Relaxed structures from a DFT study of these cases:
- tricarbonyl(2,3-dimethylbutadiene)ruthenium adsorbed on a full inhibitor layer of butanethiol (bound by BuSH → C4H9S* + ½ H2; 5.7 per nm²) on bare Ru(0001)
- the reaction Ru(dmbd)(CO)3 → Ru(dmbd)(CO)2* + CO* (Ru(dmbd)(CO)3 = tricarbonyl(2,3-dimethylbutadiene)ruthenium) at a full inhibitor layer of butanethiol (bound by BuSH → C4H9S* + ½ H2; 5.7 per nm²) on bare Ru(0001)
- the reaction [C4H9S]* + Ru(dmbd)(CO)3 → [C4H9S]Ru(dmbd)(CO)2* + CO (Ru(dmbd)(CO)3 = tricarbonyl(2,3-dimethylbutadiene)ruthenium) at a full inhibitor layer of butanethiol (bound by BuSH → C4H9S* + ½ H2; 5.7 per nm²) on bare Ru(0001)
- the reaction Ru(dmbd)(CO)3 → C9H9O3Ru* + H* (by C-H scission; Ru(dmbd)(CO)3 = tricarbonyl(2,3-dimethylbutadiene)ruthenium) at a full inhibitor layer of butanethiol (bound by BuSH → C4H9S* + ½ H2; 5.7 per nm²) on bare Ru(0001)
- tricarbonyl(2,3-dimethylbutadiene)ruthenium adsorbed on a full inhibitor layer of butanethiol (bound by BuSH → C4H9S* + ½ H2; 5.7 per nm²), less one molecule per cell, on bare Ru(0001)
- the reaction Ru(dmbd)(CO)3 → C9H9O3Ru* + H* (by C-H scission; Ru(dmbd)(CO)3 = tricarbonyl(2,3-dimethylbutadiene)ruthenium) at a full inhibitor layer of butanethiol (bound by BuSH → C4H9S* + ½ H2; 5.7 per nm²), less one molecule per cell, on bare Ru(0001)
- the reaction Ru(dmbd)(CO)3 → Ru(dmbd)(CO)2* + CO* (Ru(dmbd)(CO)3 = tricarbonyl(2,3-dimethylbutadiene)ruthenium) at a full inhibitor layer of butanethiol (bound by BuSH → C4H9S* + ½ H2; 5.7 per nm²), less one molecule per cell, on bare Ru(0001)
- the reaction [C4H9S]* + Ru(dmbd)(CO)3 → [C4H9S]Ru(dmbd)(CO)2* + CO (Ru(dmbd)(CO)3 = tricarbonyl(2,3-dimethylbutadiene)ruthenium) at a full inhibitor layer of butanethiol (bound by BuSH → C4H9S* + ½ H2; 5.7 per nm²), less one molecule per cell, on bare Ru(0001)

They can include metastable forms and reference structures, such as a clean host or a free molecule. Learned potentials proposed many of the starting structures, and made any amorphous part.

A slab (C41H82O3Ru101S8), relaxed in r2SCAN+rVV10 with the first 50 atoms held:
235
Lattice="13.485 0 0 -6.7425 11.6784 0 0 0 32.5" pbc="T T F"
Ru 0 1.557 6
Ru 2.697 1.557 6
Ru 5.394 1.557 6
Ru 8.091 1.557 6
Ru 10.788 1.557 6
Ru -1.349 3.893 6
Ru 1.348 3.893 6
Ru 4.045 3.893 6
Ru 6.742 3.893 6
Ru 9.439 3.893 6
Ru -2.697 6.229 6
Ru 0 6.229 6
Ru 2.697 6.229 6
Ru 5.394 6.229 6
Ru 8.091 6.229 6
Ru -4.046 8.564 6
Ru -1.349 8.564 6
Ru 1.348 8.564 6
Ru 4.045 8.564 6
Ru 6.742 8.564 6
Ru -5.394 10.9 6
Ru -2.697 10.9 6
Ru 0 10.9 6
Ru 2.697 10.9 6
Ru 5.394 10.9 6
Ru 1.348 0.779 8.126
Ru 4.045 0.779 8.126
Ru 6.742 0.779 8.126
Ru 9.439 0.779 8.126
Ru 12.136 0.779 8.126
Ru 0 3.114 8.126
Ru 2.697 3.114 8.126
Ru 5.394 3.114 8.126
Ru 8.091 3.114 8.126
Ru 10.788 3.114 8.126
Ru -1.349 5.45 8.126
Ru 1.348 5.45 8.126
Ru 4.045 5.45 8.126
Ru 6.742 5.45 8.126
Ru 9.439 5.45 8.126
Ru -2.697 7.786 8.126
Ru 0 7.786 8.126
Ru 2.697 7.786 8.126
Ru 5.394 7.786 8.126
Ru 8.091 7.786 8.126
Ru -4.046 10.121 8.126
Ru -1.349 10.121 8.126
Ru 1.348 10.121 8.126
Ru 4.045 10.121 8.126
Ru 6.742 10.121 8.126
Ru 5.388 1.558 10.24
Ru 8.091 1.554 10.245
Ru 10.789 1.56 10.234
Ru -1.357 3.891 10.25
Ru 6.738 3.899 10.248
Ru -2.703 6.239 10.24
Ru -0.008 6.224 10.235
Ru 5.401 6.239 10.248
Ru -4.046 8.567 10.237
Ru 4.053 8.565 10.233
Ru -2.701 10.906 10.232
Ru 0.003 10.906 10.249
Ru 2.703 10.904 10.235
Ru 0.005 1.546 10.258
Ru 2.683 1.562 10.26
Ru 1.357 3.884 10.251
Ru 4.044 3.888 10.253
Ru 9.447 3.897 10.257
Ru 2.697 6.23 10.258
Ru 8.095 6.23 10.252
Ru -1.356 8.558 10.257
Ru 1.356 8.555 10.251
Ru 6.745 8.566 10.261
Ru -5.387 10.907 10.252
Ru 5.396 10.904 10.259
Ru 1.35 0.777 12.303
Ru 4.03 0.765 12.313
Ru 6.779 0.777 12.318
Ru 9.454 0.768 12.301
Ru 0.011 3.116 12.32
Ru 5.402 3.096 12.318
Ru 10.785 3.097 12.331
Ru 8.089 3.158 12.309
Ru -1.339 5.439 12.309
Ru 4.048 5.419 12.305
Ru 9.424 5.423 12.329
Ru 1.332 5.475 12.296
Ru 6.745 5.468 12.279
Ru -2.694 7.764 12.33
Ru 0.001 7.798 12.322
Ru 2.705 7.773 12.325
Ru 5.428 7.772 12.341
Ru 8.072 7.792 12.333
Ru -4.039 10.139 12.31
Ru -1.34 10.115 12.304
Ru 1.348 10.133 12.316
Ru 4.049 10.121 12.311
Ru 6.761 10.162 12.286
Ru 12.177 0.749 12.351
Ru 2.692 3.143 12.362
S 5.356 1.499 14.048
S 4.045 8.584 14.023
S 0.001 9.326 14.048
S 10.711 1.538 14.093
S -0.138 4.593 14.099
S -4.106 8.63 14.067
S 3.601 4.329 14.307
S 8.588 4.382 14.287
H 6.875 6.124 14.663
H -4.463 11.383 14.921
H -6.022 10.624 15.039
H 6.329 4.501 15.142
H 1.992 6.006 15.103
C 7.172 5.195 15.174
H 8.653 1.542 15.303
H -1.951 3.8 15.377
C 2.841 5.475 15.538
H -2.176 6.247 15.485
C 9.655 1.227 15.604
H 3.57 1.82 15.563
C -5.077 10.758 15.582
H 5.017 10.797 15.592
H 9.661 0.141 15.71
C 4.553 1.368 15.711
C -1.094 4.412 15.655
H 3.643 6.197 15.712
C -4.4 9.416 15.74
C 3.878 9.005 15.813
H 4.422 0.295 15.882
H 1.291 1.767 15.931
C -0.045 9.108 15.875
H 2.889 9.466 15.884
H -0.256 0.969 16.084
H 0.701 8.341 16.103
H -1.039 8.703 16.089
H -0.402 11.194 16.124
C -1.515 5.754 16.209
H 5.94 9.438 16.205
H -3.409 9.508 16.195
H -0.636 6.397 16.32
H -4.996 8.704 16.321
C 4.971 9.945 16.279
H -0.463 3.854 16.353
H 3.867 8.064 16.367
H 1.245 10.724 16.442
C 0.692 1.141 16.601
H 5.408 3.114 16.589
H 1.713 4.003 16.622
C 7.596 5.494 16.601
H 8.462 6.166 16.591
C 0.205 10.418 16.595
H 10.167 3.012 16.654
C 5.315 2.048 16.826
C 2.481 4.759 16.822
H 6.334 1.651 16.888
C 10.125 1.939 16.853
C -5.339 11.501 16.885
H 6.177 7.065 16.995
H 11.141 1.623 17.115
H 7.933 4.561 17.074
H 3.356 4.216 17.196
H 2.351 0.006 17.407
H 10.367 4.996 17.417
H 5.593 5.459 17.385
C 6.477 6.106 17.437
H 0.495 1.706 17.515
H 1.132 6.283 17.507
H -3.215 7.521 17.453
C -2.218 5.604 17.552
H -5.942 10.881 17.56
C 4.738 10.425 17.713
H 8.203 2.13 17.787
H 3.715 10.807 17.797
C 1.991 5.725 17.896
H 5.394 11.277 17.916
C 9.182 1.705 18.032
H 3.552 2.172 18.051
H 2.772 6.471 18.093
C -0.096 10.354 18.091
H 9.018 0.631 18.176
C 4.601 1.878 18.165
H -1.574 5.054 18.249
C -2.603 6.945 18.151
H -1.154 10.096 18.232
H 4.588 0.816 18.439
H -1.715 7.542 18.381
H 0.609 8.338 18.537
H 0.029 11.355 18.516
H 4.329 8.479 18.61
H 6.008 8.994 18.723
H 1.842 9.585 18.687
C 4.974 9.349 18.763
C 6.899 6.3 18.888
C 0.783 9.369 18.854
H 5.234 3.76 19.027
H 0.818 4.286 19.013
H 7.729 7.009 18.962
H -3.176 6.829 19.072
H 9.835 3.401 19.214
C 1.606 5.023 19.189
H -3.061 9.545 19.229
C 9.702 2.322 19.323
C 5.243 2.696 19.277
H 7.236 5.353 19.32
H 6.284 2.401 19.435
H -4.867 9.565 19.414
H 6.082 6.676 19.507
H 10.672 1.897 19.595
H 2.459 4.486 19.613
H 4.785 9.724 19.771
O 1.516 1.691 19.873
H 1.246 5.73 19.94
H 0.599 9.426 19.929
C -3.903 9.586 19.91
H 9.015 2.15 20.155
H 4.716 2.572 20.225
C 2.034 0.864 20.473
H 7.198 9.883 20.747
H -1.692 8.395 20.804
C -3.727 8.939 21.183
O -0.955 11.643 21.17
C -2.083 11.483 21.308
H -2.699 7.074 21.382
C -2.495 8.143 21.497
Ru -3.948 11.115 21.494
C 7.643 10.01 21.726
C -4.76 9.16 22.142
H -2.138 8.304 22.514
H 6.939 10.303 22.497
C 2.696 0.247 23.222
H 8.33 7.591 23.525
C -4.713 8.592 23.529
H -3.702 8.508 23.921
H -5.301 9.204 24.212
O 2.607 0.707 24.269

A slab (C41H82O3Ru101S8), relaxed in r2SCAN+rVV10 with the first 50 atoms held:
235
Lattice="13.485 0 0 -6.7425 11.6784 0 0 0 32.5" pbc="T T F"
Ru 0 1.557 6
Ru 2.697 1.557 6
Ru 5.394 1.557 6
Ru 8.091 1.557 6
Ru 10.788 1.557 6
Ru -1.349 3.893 6
Ru 1.348 3.893 6
Ru 4.045 3.893 6
Ru 6.742 3.893 6
Ru 9.439 3.893 6
Ru -2.697 6.229 6
Ru 0 6.229 6
Ru 2.697 6.229 6
Ru 5.394 6.229 6
Ru 8.091 6.229 6
Ru -4.046 8.564 6
Ru -1.349 8.564 6
Ru 1.348 8.564 6
Ru 4.045 8.564 6
Ru 6.742 8.564 6
Ru -5.394 10.9 6
Ru -2.697 10.9 6
Ru 0 10.9 6
Ru 2.697 10.9 6
Ru 5.394 10.9 6
Ru 1.348 0.779 8.126
Ru 4.045 0.779 8.126
Ru 6.742 0.779 8.126
Ru 9.439 0.779 8.126
Ru 12.136 0.779 8.126
Ru 0 3.114 8.126
Ru 2.697 3.114 8.126
Ru 5.394 3.114 8.126
Ru 8.091 3.114 8.126
Ru 10.788 3.114 8.126
Ru -1.349 5.45 8.126
Ru 1.348 5.45 8.126
Ru 4.045 5.45 8.126
Ru 6.742 5.45 8.126
Ru 9.439 5.45 8.126
Ru -2.697 7.786 8.126
Ru 0 7.786 8.126
Ru 2.697 7.786 8.126
Ru 5.394 7.786 8.126
Ru 8.091 7.786 8.126
Ru -4.046 10.121 8.126
Ru -1.349 10.121 8.126
Ru 1.348 10.121 8.126
Ru 4.045 10.121 8.126
Ru 6.742 10.121 8.126
Ru 8.091 1.548 10.233
Ru 5.381 1.564 10.241
Ru 10.782 1.561 10.234
Ru -1.356 3.885 10.211
Ru 4.035 3.903 10.214
Ru 6.745 3.901 10.235
Ru 9.444 3.892 10.244
Ru -2.697 6.234 10.225
Ru -0.011 6.228 10.206
Ru 5.402 6.234 10.233
Ru 8.092 6.231 10.241
Ru -4.045 8.573 10.235
Ru 4.049 8.559 10.219
Ru 6.741 8.56 10.247
Ru 0.002 10.903 10.234
Ru 2.695 10.902 10.218
Ru 5.397 10.907 10.236
Ru 0.033 1.552 10.289
Ru 2.68 1.565 10.296
Ru 1.357 3.878 10.27
Ru 2.69 6.232 10.252
Ru -1.328 8.56 10.27
Ru 1.334 8.554 10.274
Ru -5.382 10.918 10.261
Ru -2.715 10.917 10.27
Ru -1.365 5.426 12.242
Ru 4.061 0.772 12.344
Ru 6.751 0.804 12.299
Ru 9.459 0.771 12.289
Ru 12.113 0.758 12.308
Ru 0.028 3.09 12.336
Ru 5.408 3.13 12.282
Ru 8.086 3.149 12.297
Ru 10.806 3.119 12.317
Ru 4.049 5.437 12.288
Ru 9.421 5.43 12.318
Ru 1.323 5.483 12.299
Ru 6.747 5.468 12.275
Ru -2.725 7.765 12.298
Ru 2.71 7.774 12.318
Ru 5.431 7.761 12.316
Ru 8.093 7.775 12.309
Ru -4.03 10.133 12.334
Ru -1.355 10.143 12.31
Ru 4.035 10.099 12.276
Ru 6.715 10.11 12.269
Ru 1.351 10.158 12.307
Ru 2.666 3.203 12.517
Ru -0.03 7.805 12.527
Ru 1.307 0.745 12.793
C 1.325 2.528 13.886
S 5.521 1.644 14.032
S 4.104 8.568 14.013
S 10.723 1.544 14.077
S -0.202 5.998 14.092
S -4.026 8.458 14.057
S 0.06 9.518 14.082
S 3.712 4.446 14.329
S 8.565 4.374 14.273
C -6.005 11.25 14.3
O 6.779 10.246 14.401
O 1.301 2.746 15.118
H 8.667 1.13 15.211
H -1.444 4.304 15.223
H 6.305 4.611 15.176
H 7.136 6.162 15.172
H 2.682 6.447 15.177
H -2.279 5.856 15.291
H 1.653 5.023 15.405
C 7.256 5.099 15.399
C -1.322 5.363 15.467
C 2.661 5.407 15.512
C 9.695 1.062 15.562
H 9.137 6.702 15.587
H 4.537 10.251 15.588
H 9.927 0.007 15.706
C 3.37 0.092 15.707
Ru 1.577 0.664 15.711
H 7.056 2.396 15.654
C 4.171 9.234 15.727
C 6.112 1.858 15.767
C -4.307 7.778 15.75
H 0.945 8.154 15.842
C 0.245 8.993 15.851
H -0.882 1.885 16.022
H 8.179 8.132 16.015
H 3.126 9.267 16.035
O -2.411 11.193 16.021
H 6.324 0.841 16.085
H -0.748 8.625 16.112
H 0.363 11.077 16.246
H 12.464 0.093 16.35
C -0.429 0.996 16.437
H 6.068 8.532 16.419
H 4.132 2.271 16.523
H -2.375 7.555 16.641
H 9.581 2.897 16.656
H 5.243 3.605 16.655
C 5.024 8.514 16.746
H -2.987 9.186 16.718
C 0.66 10.155 16.741
H 7.019 10.25 16.73
C 9.938 1.877 16.811
C 5.172 2.524 16.753
C 7.718 4.853 16.834
H 4.742 7.462 16.828
C -3.281 8.14 16.807
H 1.749 10.207 16.817
H 0.208 5.084 16.912
H 8.789 5.078 16.91
C 3.153 5.261 16.939
C -0.772 5.559 16.857
H 11.004 1.943 17.02
H 4.239 5.38 16.963
C -5.496 10.671 16.954
H 7.631 3.787 17.064
H -0.607 6.621 17.067
H -4.716 9.938 17.067
H 2.949 4.245 17.293
C 0.469 1.191 17.54
H 0.404 3.302 17.487
H 2.73 7.29 17.515
H -1.801 3.888 17.721
H 7.134 6.72 17.718
C 1.351 0.125 17.835
H 8.188 1.171 17.85
H -2.682 5.385 17.833
H 5.9 5.49 17.797
C -1.681 4.955 17.924
C 6.976 5.654 17.896
H 1.449 6.177 17.889
C 2.532 6.28 17.891
H 4.977 10.309 17.932
C 9.264 1.247 18.025
H 9.624 0.217 18.142
C 4.851 9.231 18.091
H -1.029 10.041 18.055
C 0.059 10.123 18.142
C 5.495 2.104 18.186
C 0.562 2.513 18.218
C -3.812 7.856 18.212
H 5.315 1.028 18.285
H 9.507 6.784 18.321
H -4.798 8.316 18.327
H 6.562 2.253 18.384
H 3.815 9.098 18.422
H 0.423 8.024 18.591
H 0.257 11.085 18.624
H -3.418 11.45 18.585
H 1.519 2.685 18.708
C 2.355 0.12 18.945
H 6.835 8.999 18.921
H -0.226 2.595 18.973
H 3.621 2.797 19.019
C 0.61 9.01 19.02
H 1.692 9.112 19.136
C 4.69 2.872 19.223
H 9.244 3.079 19.183
H 4.941 3.933 19.209
H -1.873 8.008 19.162
C 5.799 8.786 19.192
C 9.543 2.034 19.298
C -1.152 5.161 19.338
C 7.408 5.285 19.31
C 3.036 6.147 19.32
C -2.895 8.353 19.317
H -2.866 9.443 19.344
H 2.492 1.088 19.42
H -0.133 4.781 19.438
H 4.125 6.224 19.368
H 5.716 7.717 19.385
H 10.612 2.024 19.53
H 7.189 4.237 19.525
H 8.482 5.427 19.451
H -1.128 6.217 19.605
H 2.76 5.177 19.742
H -4.718 11.093 19.714
H 2.617 6.922 19.966
H 0.166 9.028 20.018
H -1.775 4.647 20.074
H 6.895 5.891 20.061
H 5.586 9.312 20.126
H 9.009 1.623 20.158
H 4.87 2.497 20.233
H -3.224 8.001 20.297

A slab (C41H82O3Ru101S8), relaxed in r2SCAN+rVV10 with the first 50 atoms held:
235
Lattice="13.485 0 0 -6.7425 11.6784 0 0 0 32.5" pbc="T T F"
Ru 0 1.557 6
Ru 2.697 1.557 6
Ru 5.394 1.557 6
Ru 8.091 1.557 6
Ru 10.788 1.557 6
Ru -1.349 3.893 6
Ru 1.348 3.893 6
Ru 4.045 3.893 6
Ru 6.742 3.893 6
Ru 9.439 3.893 6
Ru -2.697 6.229 6
Ru 0 6.229 6
Ru 2.697 6.229 6
Ru 5.394 6.229 6
Ru 8.091 6.229 6
Ru -4.046 8.564 6
Ru -1.349 8.564 6
Ru 1.348 8.564 6
Ru 4.045 8.564 6
Ru 6.742 8.564 6
Ru -5.394 10.9 6
Ru -2.697 10.9 6
Ru 0 10.9 6
Ru 2.697 10.9 6
Ru 5.394 10.9 6
Ru 1.348 0.779 8.126
Ru 4.045 0.779 8.126
Ru 6.742 0.779 8.126
Ru 9.439 0.779 8.126
Ru 12.136 0.779 8.126
Ru 0 3.114 8.126
Ru 2.697 3.114 8.126
Ru 5.394 3.114 8.126
Ru 8.091 3.114 8.126
Ru 10.788 3.114 8.126
Ru -1.349 5.45 8.126
Ru 1.348 5.45 8.126
Ru 4.045 5.45 8.126
Ru 6.742 5.45 8.126
Ru 9.439 5.45 8.126
Ru -2.697 7.786 8.126
Ru 0 7.786 8.126
Ru 2.697 7.786 8.126
Ru 5.394 7.786 8.126
Ru 8.091 7.786 8.126
Ru -4.046 10.121 8.126
Ru -1.349 10.121 8.126
Ru 1.348 10.121 8.126
Ru 4.045 10.121 8.126
Ru 6.742 10.121 8.126
Ru 2.681 1.555 10.248
Ru 5.391 1.555 10.247
Ru 8.095 1.551 10.217
Ru 10.797 1.559 10.232
Ru 9.449 3.888 10.248
Ru -2.699 6.235 10.237
Ru -0.004 6.222 10.23
Ru 5.395 6.24 10.24
Ru 8.081 6.238 10.246
Ru -4.045 8.568 10.232
Ru -1.342 8.554 10.236
Ru 4.051 8.567 10.234
Ru 6.738 8.567 10.249
Ru 0.009 10.908 10.242
Ru 2.704 10.904 10.23
Ru 0.011 1.545 10.266
Ru -1.354 3.886 10.259
Ru 1.356 3.884 10.253
Ru 4.044 3.889 10.261
Ru 6.73 3.896 10.255
Ru 2.693 6.233 10.266
Ru 1.356 8.556 10.252
Ru -5.387 10.906 10.268
Ru -2.702 10.9 10.262
Ru 5.402 10.91 10.263
Ru 1.386 0.763 12.341
Ru 4.041 0.763 12.321
Ru 6.776 0.774 12.304
Ru 9.436 0.775 12.282
Ru 2.71 3.137 12.342
Ru 5.402 3.093 12.329
Ru 8.083 3.149 12.287
Ru 10.776 3.11 12.327
Ru 4.043 5.436 12.317
Ru 9.458 5.434 12.303
Ru -1.355 5.452 12.31
Ru 1.347 5.467 12.308
Ru 6.76 5.456 12.319
Ru -2.681 7.768 12.296
Ru 0.007 7.818 12.306
Ru 2.704 7.773 12.331
Ru 5.429 7.777 12.332
Ru 8.089 7.803 12.314
Ru -1.34 10.109 12.291
Ru 1.343 10.117 12.313
Ru 4.052 10.127 12.308
Ru 6.755 10.149 12.297
Ru -4.05 10.156 12.337
Ru 12.139 0.745 12.398
Ru 0.012 3.173 12.363
H 0.047 1.611 13.339
S -4.008 8.463 14.022
S 4.083 8.596 14.021
S 5.43 1.251 14.107
S 10.661 1.48 14.084
S 8.007 4.629 14.088
S -0.181 4.702 14.128
S 0.103 9.287 14.11
S 3.688 4.16 14.242
H 6.915 10.696 15.048
H 2.087 0.617 15.103
H 8.833 0.666 15.402
H -1.921 3.765 15.438
H 1.601 7.979 15.405
C 9.895 0.784 15.632
H 6.299 4.028 15.615
H 2.464 5.759 15.599
H -3.795 6.697 15.55
C 0.617 8.393 15.643
H -1.166 11.046 15.56
C 5.18 0.372 15.713
C 7.388 4.017 15.715
C -0.904 4.06 15.705
H 1.801 4.121 15.71
C 2.722 4.704 15.724
H -0.08 7.56 15.743
C -4.059 7.745 15.71
H 3.603 11.472 15.719
H 4.094 0.315 15.828
H 7.716 2.978 15.776
H 5.596 7.11 15.805
C 4.322 8.82 15.841
H -5.026 10.289 15.761
H -0.325 3.161 15.943
H 5.022 9.65 15.913
C 2.016 1.249 15.985
H 2.636 2.132 15.982
H 8.381 7.799 16.018
C 7.401 10.379 15.997
H 3.357 9.141 16.24
H 7.008 9.397 16.252
H -2.107 8.307 16.404
H 4.016 6.827 16.499
C 4.838 7.541 16.473
H -1.418 5.973 16.551
C -3.152 8.423 16.712
H 1.295 10.138 16.709
H 6.903 1.015 16.825
H 5.578 2.164 16.826
H 9.654 2.599 16.766
C -0.875 5.065 16.84
H 7.534 5.87 16.795
H -3.354 9.499 16.751
C 5.811 1.097 16.883
C 10.148 1.626 16.861
H 11.218 1.829 16.944
C 7.882 4.837 16.887
H 8.978 4.877 16.874
C 0.63 9.28 16.87
C 1.211 0.936 17.035
C 3.509 4.431 16.996
H 4.482 4.93 16.956
H 0.159 5.365 17.042
H -0.369 9.691 17.039
H 3.726 3.36 17.071
C -6.321 11.391 17.06
H 6.298 8.368 17.829
C 5.434 7.698 17.875
H 2.048 8.047 17.892
H 5.398 10.493 17.904
C 6.033 11.369 17.924
H 8.577 0.737 18.027
H 10.899 4.445 17.998
H 12.254 0.614 18.128
C 9.655 0.905 18.114
C -1.495 4.461 18.103
H -3.146 6.749 18.068
C -3.386 7.817 18.093
C 1.072 8.493 18.098
H 3.367 11.587 18.144
C 5.309 0.55 18.218
H 7.706 3.187 18.245
H -1.195 3.412 18.171
H 6.312 4.234 18.224
C 7.408 4.239 18.207
C 2.742 4.871 18.237
H 2.502 5.936 18.157
H 5.836 6.724 18.176
H 0.387 7.651 18.249
H 4.222 0.69 18.262
C 1.148 1.621 18.348
H 1.782 4.346 18.257
H -4.454 7.879 18.32
H -1.273 11.147 18.256
H 0.238 2.191 18.536
H 2.022 2.232 18.563
H 3.997 9.128 18.687
C 4.477 8.184 18.955
H -1.519 8.426 19.007
H 3.688 7.455 19.142
C -2.593 8.516 19.182
H -2.839 9.579 19.206
H 1.855 10.163 19.238
Ru -5.762 11.347 19.315
H 7.062 1.101 19.377
C 5.976 1.208 19.418
C 9.965 1.644 19.408
H 9.501 2.632 19.423
C 7.941 4.976 19.427
H 9.034 4.973 19.443
C -1.097 5.169 19.389
H 7.622 6.02 19.439
H -1.365 6.226 19.369
C 1.148 9.34 19.361
H 11.04 1.783 19.537
H 5.754 2.277 19.455
C 3.499 4.597 19.529
H -0.018 5.103 19.548
H 4.459 5.119 19.546
H 3.7 3.528 19.644
H 0.178 9.777 19.607
H 5.006 8.343 19.895
C 7.614 9.519 19.868
H -2.809 8.101 20.168
H 1.474 8.747 20.217
C -4.106 11.552 20.239
H 9.603 1.091 20.276
H -1.587 4.718 20.253
O 7.577 8.46 20.321
H 5.635 0.766 20.352
H 7.594 4.51 20.351
H 2.93 4.921 20.403
C -0.086 0.323 20.719
O 3.508 0.021 20.98
O 12.73 0.72 21.565
